Relaxed structures from a DFT study of an ordered alloy with Fe on 1 of 8 Al sites in AlN (P63mc); wurtzite structure, neutral Al7FeN8 cell of symmetry P3m1, in shear on (10-10) along [-12-10]

They can include metastable forms, forms that only their symmetry keeps from distorting, and reference structures, such as a clean host or a free molecule. Many lattices were held, and may come from another functional.

The crystal with its guest (Al7FeN8, net moment 5 μB), relaxed in r2SCAN with the lattice free:
{"group": "P3m1", "cell": {"a": 6.241, "c": 5.006}, "sites": [["Al", "1a", 0, 0, 0.5024], ["Al", "3d", 0.0023, 0.5011, 0.5023], ["Al", "3d", 0.1662, 0.3324, 0.0016], ["Fe", "1c", "2/3", "1/3", 0.0023], ["N", "1a", 0, 0, 0.1216], ["N", "1c", "2/3", "1/3", 0.6077], ["N", "3d", 0.0102, 0.5051, 0.1241], ["N", "3d", 0.1663, 0.3327, 0.622]]}

The crystal with its guest (7 Al, 1 Fe and 8 N atoms, net moment 5 μB), relaxed in r2SCAN with its shear strain held at 1.4% and its other strains free:
16
Lattice="-0.0016 5.0055 0 -3.044 0 5.4058 3.1953 0 5.4058" pbc="T T T"
Al 0.012 2.491 1.808
N -0.03 4.385 1.829
N 0.06 1.893 3.605
Al 0.055 4.998 3.606
N -1.508 4.384 4.45
Al -1.5 2.491 4.493
Al 1.62 2.491 4.505
N 1.613 4.397 4.505
N 1.655 1.892 6.303
N -1.465 1.964 6.307
Fe -1.468 4.994 6.306
Al 1.648 4.998 6.302
Al 0.109 2.491 7.215
N 0.141 4.384 7.237
N 0.129 1.892 9.011
Al 0.122 4.997 9.012

The crystal with its guest (7 Al, 1 Fe and 8 N atoms, net moment 5 μB), relaxed in r2SCAN with its shear strain held at 3.5% and its other strains free:
16
Lattice="-0.0037 5.0039 0 -2.9275 0.001 5.4109 3.3058 0.001 5.4109" pbc="T T T"
Al 0.047 2.491 1.809
N -0.002 4.386 1.83
N 0.143 1.893 3.605
Al 0.131 4.997 3.609
Al -1.41 2.491 4.497
Al 1.707 2.491 4.51
N -1.427 4.384 4.456
N 1.693 4.397 4.512
N 1.795 1.893 6.307
N -1.32 1.964 6.31
Fe -1.328 4.993 6.311
Al 1.781 4.997 6.308
Al 0.257 2.491 7.223
N 0.282 4.383 7.248
N 0.326 1.893 9.019
Al 0.311 4.997 9.021

The crystal with its guest (7 Al, 1 Fe and 8 N atoms, net moment 5 μB), relaxed in r2SCAN with its shear strain held at 7% and its other strains free:
16
Lattice="-0.0074 4.9992 0 -2.7279 0.0031 5.4281 3.4846 0.0031 5.4281" pbc="T T T"
Al 0.104 2.489 1.815
N 0.044 4.385 1.84
N 0.284 1.894 3.609
Al 0.258 4.994 3.618
Al -1.256 2.489 4.513
Al 1.851 2.489 4.527
N -1.291 4.382 4.476
N 1.822 4.395 4.534
N 2.027 1.894 6.322
N -1.077 1.966 6.323
Fe -1.093 4.989 6.326
Al 1.998 4.994 6.326
Al 0.503 2.491 7.249
N 0.515 4.381 7.281
N 0.655 1.894 9.042
Al 0.627 4.995 9.049

The crystal with its guest (7 Al, 1 Fe and 8 N atoms, net moment 5 μB), relaxed in r2SCAN with its shear strain held at 10.5% and its other strains free:
16
Lattice="-0.0118 4.9906 0 -2.5226 0.0065 5.4546 3.6575 0.0065 5.4546" pbc="T T T"
Al 0.162 2.484 1.825
N 0.09 4.382 1.856
N 0.424 1.895 3.616
Al 0.385 4.987 3.632
Al -1.101 2.487 4.537
N -1.152 4.378 4.507
Al 1.991 2.487 4.552
N 1.946 4.391 4.568
N 2.256 1.897 6.343
N -0.83 1.967 6.342
Fe -0.855 4.982 6.351
Al 2.212 4.989 6.355
Al 0.748 2.49 7.289
N 0.748 4.378 7.331
N 0.984 1.896 9.078
Al 0.942 4.99 9.091

The crystal with its guest (7 Al, 1 Fe and 8 N atoms, net moment 5 μB), relaxed in r2SCAN with its shear strain held at 14% and its other strains free:
16
Lattice="-0.0165 4.9779 0 -2.3119 0.0109 5.4873 3.8251 0.0109 5.4873" pbc="T T T"
Al 0.219 2.478 1.838
N 0.137 4.376 1.878
N 0.565 1.896 3.622
Al 0.51 4.976 3.649
N -1.012 4.371 4.546
Al -0.943 2.482 4.566
Al 2.127 2.483 4.585
N 2.067 4.386 4.612
N 2.483 1.9 6.369
N -0.581 1.968 6.365
Fe -0.614 4.97 6.38
Al 2.423 4.98 6.392
Al 0.993 2.488 7.338
N 0.98 4.374 7.393
N 1.313 1.9 9.12
Al 1.257 4.983 9.144

The crystal with its guest (7 Al, 1 Fe and 8 N atoms, net moment 5 μB), relaxed in r2SCAN with its shear strain held at 17.5% and its other strains free:
16
Lattice="-0.0208 4.961 0 -2.0975 0.0151 5.5227 3.9891 0.0151 5.5227" pbc="T T T"
Al 0.276 2.469 1.853
N 0.184 4.367 1.903
N 0.706 1.895 3.627
Al 0.637 4.959 3.666
Al -0.784 2.474 4.599
Al 2.26 2.476 4.621
N -0.87 4.362 4.589
N 2.185 4.377 4.662
N 2.708 1.901 6.396
N -0.328 1.97 6.388
Fe -0.37 4.954 6.409
Al 2.635 4.966 6.43
Al 1.238 2.483 7.393
N 1.212 4.367 7.461
N 1.641 1.902 9.165
Al 1.571 4.97 9.2

The crystal with its guest (7 Al, 1 Fe and 8 N atoms, net moment 5 μB), relaxed in r2SCAN with its shear strain held at 21% and its other strains free:
16
Lattice="-0.0238 4.9395 0 -1.8799 0.0193 5.5577 4.1497 0.0193 5.5577" pbc="T T T"
Al 0.335 2.457 1.869
N 0.235 4.355 1.928
N 0.847 1.893 3.631
Al 0.765 4.937 3.679
Al -0.625 2.464 4.633
N -0.726 4.35 4.633
Al 2.389 2.464 4.662
N 2.301 4.365 4.715
N 2.935 1.902 6.422
N -0.071 1.971 6.407
Fe -0.121 4.932 6.434
Al 2.85 4.945 6.468
Al 1.483 2.474 7.449
N 1.445 4.357 7.53
N 1.969 1.904 9.209
Al 1.886 4.952 9.255

The crystal with its guest (7 Al, 1 Fe and 8 N atoms, net moment 5 μB), relaxed in r2SCAN with its shear strain held at 24.5% and its other strains free:
16
Lattice="-0.0241 4.9125 0 -1.6596 0.0211 5.5886 4.3078 0.0211 5.5886" pbc="T T T"
Al 0.395 2.44 1.883
N 0.291 4.336 1.95
N 0.986 1.89 3.628
Al 0.896 4.906 3.683
Al -0.468 2.448 4.665
Al 2.51 2.447 4.704
N -0.58 4.333 4.673
N 2.413 4.348 4.767
N 3.163 1.898 6.444
N 0.193 1.968 6.418
Fe 0.141 4.901 6.45
Al 3.071 4.914 6.499
Al 1.728 2.458 7.505
N 1.684 4.34 7.597
N 2.294 1.902 9.249
Al 2.203 4.925 9.303

The crystal with its guest (7 Al, 1 Fe and 8 N atoms, net moment 5 μB), relaxed in r2SCAN with its shear strain held at 28% and its other strains free:
16
Lattice="-0.0219 4.8777 0 -1.4328 0.0194 5.6154 4.4593 0.0194 5.6154" pbc="T T T"
Al 0.478 2.419 1.887
N 0.372 4.311 1.959
N 1.112 1.881 3.611
Al 1.021 4.861 3.671
Al -0.329 2.42 4.688
N -0.438 4.307 4.708
Al 2.595 2.414 4.768
N 2.503 4.327 4.832
N 0.489 1.965 6.402
Fe 0.435 4.854 6.439
N 3.404 1.893 6.469
Al 3.312 4.87 6.529
Al 1.983 2.433 7.572
N 1.936 4.316 7.665
N 2.591 1.89 9.295
Al 2.507 4.883 9.353

The crystal with its guest (7 Al, 1 Fe and 8 N atoms, net moment 5 μB), relaxed in r2SCAN with its shear strain held at 26.25% and its other strains free:
16
Lattice="-0.0245 4.8963 0 -1.5476 0.0201 5.603 4.3849 0.0201 5.603" pbc="T T T"
Al 0.429 2.43 1.889
N 0.324 4.325 1.958
N 1.053 1.886 3.623
Al 0.96 4.885 3.681
Al -0.394 2.435 4.679
Al 2.563 2.433 4.73
N -0.507 4.321 4.692
N 2.464 4.337 4.796
N 0.331 1.965 6.417
N 3.278 1.895 6.455
Fe 0.277 4.879 6.45
Al 3.185 4.894 6.514
Al 1.851 2.446 7.536
N 1.805 4.328 7.63
N 2.451 1.896 9.269
Al 2.359 4.905 9.327

The crystal with its guest (7 Al, 1 Fe and 8 N atoms, net moment 5 μB), relaxed in r2SCAN with its shear strain held at 22.94% and its other strains free:
16
Lattice="-0.0251 4.9251 0 -1.7576 0.0195 5.5761 4.2372 0.0195 5.5761" pbc="T T T"
Al 0.368 2.448 1.877
N 0.265 4.345 1.941
N 0.924 1.891 3.63
Al 0.837 4.92 3.683
Al -0.538 2.454 4.652
Al 2.457 2.454 4.686
N -0.646 4.339 4.656
N 2.362 4.356 4.745
N 3.06 1.9 6.436
N 0.075 1.968 6.414
Fe 0.022 4.914 6.444
Al 2.97 4.928 6.487
Al 1.618 2.465 7.482
N 1.576 4.347 7.569
N 2.149 1.901 9.233
Al 2.061 4.936 9.284

The crystal with its guest (Al7FeN8, net moment 5 μB), relaxed in PBEsol with the lattice free:
{"group": "P3m1", "cell": {"a": 6.249, "c": 5.012}, "sites": [["Al", "1c", "2/3", "1/3", 0.5022], ["Al", "3d", 0.1658, 0.3316, 0.5027], ["Al", "3d", 0.3346, 0.1673, 0.0015], ["Fe", "1b", "1/3", "2/3", 0.0018], ["N", "1b", "1/3", "2/3", 0.6108], ["N", "1c", "2/3", "1/3", 0.1215], ["N", "3d", 0.1625, 0.325, 0.1235], ["N", "3d", 0.334, 0.167, 0.6216]]}

The crystal with its guest (7 Al, 1 Fe and 8 N atoms, net moment 5 μB), relaxed in PBEsol with its shear strain held at 1.4% and its other strains free:
16
Lattice="-0.0018 5.0119 0 -3.0482 0.0001 5.4136 3.1998 0.0001 5.4136" pbc="T T T"
Al 0.014 2.493 1.809
N -0.022 4.394 1.826
N 0.059 1.897 3.61
Al 0.057 5.005 3.612
Al -1.503 2.492 4.502
Al 1.622 2.495 4.512
N -1.51 4.393 4.467
N 1.616 4.403 4.512
N 1.657 1.897 6.312
N -1.467 1.951 6.315
Fe -1.471 5.003 6.316
Al 1.65 5.005 6.309
Al 0.107 2.492 7.224
N 0.132 4.392 7.242
N 0.129 1.896 9.024
Al 0.121 5.004 9.026

The crystal with its guest (7 Al, 1 Fe and 8 N atoms, net moment 5 μB), relaxed in PBEsol with its shear strain held at 3.5% and its other strains free:
16
Lattice="-0.0047 5.0102 0 -2.9315 0.0011 5.4186 3.3103 0.0011 5.4186" pbc="T T T"
Al 0.048 2.492 1.81
N 0.004 4.394 1.829
N 0.144 1.898 3.611
Al 0.133 5.004 3.616
Al -1.412 2.492 4.506
Al 1.709 2.495 4.516
N -1.43 4.392 4.473
N 1.695 4.402 4.518
N 1.798 1.898 6.316
N -1.323 1.952 6.319
Fe -1.332 5.002 6.321
Al 1.782 5.004 6.314
Al 0.254 2.493 7.231
N 0.271 4.392 7.253
N 0.328 1.897 9.031
Al 0.311 5.004 9.034

The crystal with its guest (7 Al, 1 Fe and 8 N atoms, net moment 5 μB), relaxed in PBEsol with its shear strain held at 7% and its other strains free:
16
Lattice="-0.0099 5.0055 0 -2.7316 0.0042 5.4367 3.4893 0.0042 5.4367" pbc="T T T"
Al 0.103 2.491 1.817
N 0.047 4.395 1.84
N 0.285 1.9 3.615
Al 0.26 5.001 3.627
Al -1.259 2.491 4.523
Al 1.852 2.494 4.533
N -1.294 4.391 4.495
N 1.823 4.401 4.541
N 2.03 1.901 6.331
N -1.079 1.954 6.333
Fe -1.099 5 6.338
Al 1.997 5.002 6.333
Al 0.498 2.493 7.258
N 0.502 4.391 7.287
N 0.658 1.9 9.055
Al 0.627 5.002 9.062

The crystal with its guest (7 Al, 1 Fe and 8 N atoms, net moment 5 μB), relaxed in PBEsol with its shear strain held at 10.5% and its other strains free:
16
Lattice="-0.016 4.9963 0 -2.5252 0.008 5.4632 3.6618 0.008 5.4632" pbc="T T T"
Al 0.16 2.487 1.828
N 0.088 4.391 1.858
N 0.426 1.902 3.621
Al 0.386 4.995 3.641
Al -1.103 2.488 4.548
N -1.157 4.387 4.526
Al 1.992 2.491 4.559
N 1.947 4.398 4.574
N 2.259 1.904 6.352
N -0.832 1.955 6.353
Fe -0.864 4.992 6.363
Al 2.209 4.997 6.361
Al 0.743 2.492 7.298
N 0.732 4.388 7.336
N 0.989 1.903 9.09
Al 0.943 4.998 9.103

The crystal with its guest (7 Al, 1 Fe and 8 N atoms, net moment 5 μB), relaxed in PBEsol with its shear strain held at 14% and its other strains free:
16
Lattice="-0.0226 4.983 0 -2.3131 0.0145 5.4963 3.8285 0.0145 5.4963" pbc="T T T"
Al 0.215 2.48 1.842
N 0.13 4.385 1.882
N 0.568 1.904 3.629
Al 0.511 4.984 3.66
Al -0.944 2.486 4.579
Al 2.128 2.489 4.592
N -1.018 4.382 4.568
N 2.068 4.393 4.618
N 2.485 1.908 6.376
N -0.583 1.96 6.376
Fe -0.627 4.985 6.394
Al 2.417 4.988 6.396
Al 0.987 2.492 7.347
N 0.96 4.385 7.398
N 1.319 1.911 9.131
Al 1.257 4.993 9.154

The crystal with its guest (7 Al, 1 Fe and 8 N atoms, net moment 5 μB), relaxed in PBEsol with its shear strain held at 17.5% and its other strains free:
16
Lattice="-0.0279 4.965 0 -2.0976 0.0208 5.532 3.9918 0.0208 5.532" pbc="T T T"
Al 0.269 2.472 1.858
N 0.172 4.377 1.911
N 0.71 1.904 3.634
Al 0.639 4.967 3.679
Al -0.786 2.478 4.613
Al 2.261 2.482 4.627
N -0.875 4.373 4.615
N 2.187 4.385 4.666
N 2.711 1.913 6.401
N -0.331 1.963 6.399
Fe -0.386 4.97 6.427
Al 2.628 4.976 6.433
Al 1.23 2.489 7.4
N 1.19 4.38 7.465
N 1.65 1.916 9.174
Al 1.576 4.981 9.209

The crystal with its guest (7 Al, 1 Fe and 8 N atoms, net moment 5 μB), relaxed in PBEsol with its shear strain held at 24.5% and its other strains free:
16
Lattice="-0.031 4.9119 0 -1.6569 0.0265 5.5976 4.3089 0.0265 5.5976" pbc="T T T"
Al 0.379 2.438 1.897
N 0.264 4.343 1.97
N 0.997 1.899 3.638
Al 0.907 4.908 3.702
Al -0.467 2.447 4.686
Al 2.519 2.45 4.704
N -0.578 4.34 4.707
N 2.425 4.353 4.763
N 3.163 1.911 6.441
N 0.185 1.959 6.433
Fe 0.113 4.913 6.477
Al 3.06 4.92 6.492
Al 1.714 2.46 7.509
N 1.656 4.352 7.595
N 2.314 1.913 9.247
Al 2.222 4.928 9.3

The crystal with its guest (7 Al, 1 Fe and 8 N atoms, net moment 4.8 μB), relaxed in PBEsol with its shear strain held at 28% and its other strains free:
16
Lattice="-0.0206 4.8692 0 -1.4303 0.0195 5.6206 4.4611 0.0195 5.6206" pbc="T T T"
Al 0.446 2.403 1.913
N 0.327 4.309 1.996
N 1.139 1.887 3.627
Al 1.053 4.852 3.697
Al -0.313 2.41 4.72
Al 2.629 2.412 4.749
N -0.422 4.31 4.751
N 2.543 4.319 4.809
N 0.467 1.946 6.426
N 3.4 1.897 6.45
Fe 0.394 4.842 6.477
Al 3.3 4.86 6.504
Al 1.961 2.422 7.56
N 1.902 4.318 7.65
N 2.639 1.895 9.271
Al 2.555 4.869 9.328

The crystal with its guest (7 Al, 1 Fe and 8 N atoms, net moment 5 μB), relaxed in PBEsol with its shear strain held at 21% and its other strains free:
16
Lattice="-0.0323 4.9417 0 -1.8786 0.0256 5.5667 4.1517 0.0256 5.5667" pbc="T T T"
Al 0.324 2.459 1.877
N 0.216 4.364 1.94
N 0.853 1.904 3.638
Al 0.769 4.943 3.693
Al -0.627 2.466 4.649
Al 2.391 2.47 4.666
N -0.729 4.359 4.662
N 2.304 4.373 4.716
N 2.936 1.915 6.425
N -0.075 1.964 6.419
Fe -0.142 4.948 6.455
Al 2.839 4.954 6.466
Al 1.472 2.479 7.456
N 1.42 4.37 7.532
N 1.981 1.917 9.215
Al 1.895 4.961 9.259

The crystal with its guest (Al7FeN8, net moment 5 μB), relaxed in RPBE with the lattice free:
{"group": "P3m1", "cell": {"a": 6.322, "c": 5.077}, "sites": [["Al", "1b", "1/3", "2/3", 0.5022], ["Al", "3d", 0.0011, 0.5005, 0.0014], ["Al", "3d", 0.3356, 0.1678, 0.5023], ["Fe", "1a", 0, 0, 0.0017], ["N", "1a", 0, 0, 0.608], ["N", "1b", "1/3", "2/3", 0.1218], ["N", "3d", 0.0007, 0.5003, 0.6221], ["N", "3d", 0.3435, 0.1717, 0.1242]]}

The crystal with its guest (7 Al, 1 Fe and 8 N atoms, net moment 5 μB), relaxed in RPBE with its shear strain held at 1.4% and its other strains free:
16
Lattice="-0.0016 5.0771 0 -3.0834 0.0001 5.4758 3.2366 0.0001 5.4758" pbc="T T T"
Al 0.013 2.527 1.831
N -0.03 4.447 1.852
N 0.06 1.919 3.652
Al 0.056 5.07 3.653
N -1.527 4.446 4.508
Al -1.519 2.527 4.551
Al 1.641 2.527 4.563
N 1.634 4.459 4.564
N 1.676 1.919 6.384
N -1.484 1.99 6.388
Fe -1.487 5.068 6.388
Al 1.669 5.07 6.382
Al 0.111 2.527 7.308
N 0.143 4.446 7.331
N 0.13 1.918 9.128
Al 0.123 5.07 9.129

The crystal with its guest (7 Al, 1 Fe and 8 N atoms, net moment 5 μB), relaxed in RPBE with its shear strain held at 3.5% and its other strains free:
16
Lattice="-0.0041 5.0757 0 -2.9655 0.001 5.4807 3.3487 0.001 5.4807" pbc="T T T"
Al 0.048 2.527 1.832
N -0.003 4.448 1.854
N 0.145 1.92 3.652
Al 0.133 5.07 3.656
N -1.446 4.446 4.514
Al -1.428 2.527 4.555
Al 1.73 2.527 4.568
N 1.715 4.458 4.57
N 1.818 1.92 6.388
N -1.338 1.991 6.392
Fe -1.347 5.068 6.393
Al 1.802 5.07 6.388
Al 0.26 2.527 7.315
N 0.285 4.445 7.341
N 0.33 1.919 9.135
Al 0.314 5.069 9.137

The crystal with its guest (7 Al, 1 Fe and 8 N atoms, net moment 5 μB), relaxed in RPBE with its shear strain held at 7% and its other strains free:
16
Lattice="-0.0091 5.0711 0 -2.7635 0.0036 5.4979 3.53 0.0036 5.4979" pbc="T T T"
Al 0.106 2.525 1.838
N 0.043 4.447 1.864
N 0.287 1.921 3.656
Al 0.26 5.067 3.666
N -1.309 4.444 4.534
Al -1.272 2.526 4.571
Al 1.876 2.527 4.584
N 1.845 4.457 4.592
N 2.053 1.922 6.402
N -1.092 1.993 6.404
Fe -1.111 5.065 6.409
Al 2.02 5.068 6.407
Al 0.51 2.528 7.342
N 0.52 4.443 7.375
N 0.664 1.921 9.158
Al 0.633 5.068 9.165

The crystal with its guest (7 Al, 1 Fe and 8 N atoms, net moment 5 μB), relaxed in RPBE with its shear strain held at 10.5% and its other strains free:
16
Lattice="-0.0149 5.0638 0 -2.556 0.0064 5.5233 3.7056 0.0064 5.5233" pbc="T T T"
Al 0.163 2.522 1.848
N 0.087 4.445 1.879
N 0.43 1.922 3.662
Al 0.386 5.061 3.68
Al -1.114 2.523 4.594
Al 2.019 2.525 4.609
N -1.171 4.44 4.565
N 1.97 4.454 4.624
N 2.284 1.923 6.423
N -0.843 1.994 6.423
Fe -0.873 5.059 6.433
Al 2.234 5.063 6.434
Al 0.758 2.527 7.38
N 0.753 4.44 7.422
N 0.997 1.922 9.192
Al 0.951 5.063 9.205

The crystal with its guest (7 Al, 1 Fe and 8 N atoms, net moment 5 μB), relaxed in RPBE with its shear strain held at 14% and its other strains free:
16
Lattice="-0.0182 5.052 0 -2.3427 0.0133 5.5555 3.8756 0.0133 5.5555" pbc="T T T"
Al 0.223 2.517 1.861
N 0.134 4.441 1.902
N 0.573 1.925 3.669
Al 0.516 5.054 3.698
Al -0.953 2.522 4.623
Al 2.159 2.523 4.641
N -1.027 4.437 4.604
N 2.095 4.45 4.667
N 2.515 1.929 6.448
N -0.59 1.998 6.445
Fe -0.63 5.053 6.462
Al 2.449 5.058 6.469
Al 1.008 2.529 7.427
N 0.989 4.439 7.483
N 1.332 1.93 9.233
Al 1.271 5.061 9.256

The crystal with its guest (7 Al, 1 Fe and 8 N atoms, net moment 5 μB), relaxed in RPBE with its shear strain held at 17.5% and its other strains free:
16
Lattice="-0.024 5.0373 0 -2.1258 0.0183 5.5905 4.0419 0.0183 5.5905" pbc="T T T"
Al 0.28 2.51 1.876
N 0.179 4.433 1.928
N 0.716 1.925 3.674
Al 0.643 5.04 3.716
N -0.885 4.429 4.647
Al -0.792 2.517 4.656
Al 2.294 2.519 4.676
N 2.216 4.444 4.715
N 2.743 1.932 6.474
N -0.336 1.999 6.468
Fe -0.387 5.04 6.494
Al 2.661 5.047 6.506
Al 1.255 2.526 7.479
N 1.223 4.434 7.55
N 1.664 1.935 9.276
Al 1.59 5.053 9.311

The crystal with its guest (7 Al, 1 Fe and 8 N atoms, net moment 5 μB), relaxed in RPBE with its shear strain held at 21% and its other strains free:
16
Lattice="-0.0316 5.0177 0 -1.9055 0.0206 5.6245 4.2048 0.0206 5.6245" pbc="T T T"
Al 0.336 2.499 1.892
N 0.222 4.422 1.954
N 0.856 1.921 3.677
Al 0.768 5.018 3.731
Al -0.631 2.505 4.69
Al 2.424 2.508 4.712
N -0.742 4.414 4.692
N 2.332 4.432 4.765
N 2.97 1.932 6.496
N -0.078 1.998 6.488
Fe -0.142 5.021 6.521
Al 2.872 5.029 6.541
Al 1.501 2.516 7.535
N 1.454 4.423 7.617
N 1.996 1.933 9.318
Al 1.908 5.034 9.363

The crystal with its guest (7 Al, 1 Fe and 8 N atoms, net moment 5 μB), relaxed in RPBE with its shear strain held at 28% and its other strains free:
16
Lattice="-0.0285 4.9641 0 -1.4558 0.0237 5.6807 4.5216 0.0237 5.6807" pbc="T T T"
Al 0.456 2.466 1.924
N 0.337 4.385 2.005
N 1.14 1.914 3.668
Al 1.042 4.956 3.738
Al -0.317 2.472 4.753
Al 2.669 2.471 4.795
N -0.438 4.381 4.774
N 2.567 4.396 4.862
N 3.432 1.924 6.53
N 0.458 1.993 6.502
Fe 0.387 4.962 6.547
Al 3.327 4.965 6.591
Al 1.997 2.485 7.64
N 1.94 4.391 7.739
N 2.656 1.926 9.382
Al 2.56 4.976 9.442

The crystal with its guest (7 Al, 1 Fe and 8 N atoms, net moment 5 μB), relaxed in RPBE with its shear strain held at 26.25% and its other strains free:
16
Lattice="-0.0299 4.9797 0 -1.5692 0.0251 5.6698 4.4433 0.0251 5.6698" pbc="T T T"
Al 0.425 2.477 1.917
N 0.306 4.397 1.994
N 1.07 1.918 3.674
Al 0.973 4.977 3.74
Al -0.393 2.484 4.739
Al 2.612 2.484 4.774
N -0.514 4.392 4.756
N 2.509 4.408 4.84
N 3.315 1.929 6.525
N 0.321 1.997 6.503
Fe 0.251 4.982 6.546
Al 3.21 4.987 6.583
Al 1.873 2.497 7.616
N 1.817 4.403 7.712
N 2.493 1.931 9.37
Al 2.396 4.996 9.428

The crystal with its guest (7 Al, 1 Fe and 8 N atoms, net moment 5 μB), relaxed in RPBE with its shear strain held at 24.5% and its other strains free:
16
Lattice="-0.0304 4.9938 0 -1.6816 0.0252 5.6566 4.3642 0.0252 5.6566" pbc="T T T"
Al 0.396 2.486 1.908
N 0.279 4.407 1.981
N 1 1.921 3.676
Al 0.905 4.994 3.739
Al -0.472 2.493 4.723
N -0.59 4.402 4.736
Al 2.551 2.494 4.754
N 2.451 4.418 4.817
N 3.2 1.932 6.518
N 0.187 2 6.5
Fe 0.119 4.999 6.541
Al 3.096 5.005 6.572
Al 1.749 2.507 7.591
N 1.696 4.412 7.683
N 2.327 1.934 9.356
Al 2.233 5.013 9.41
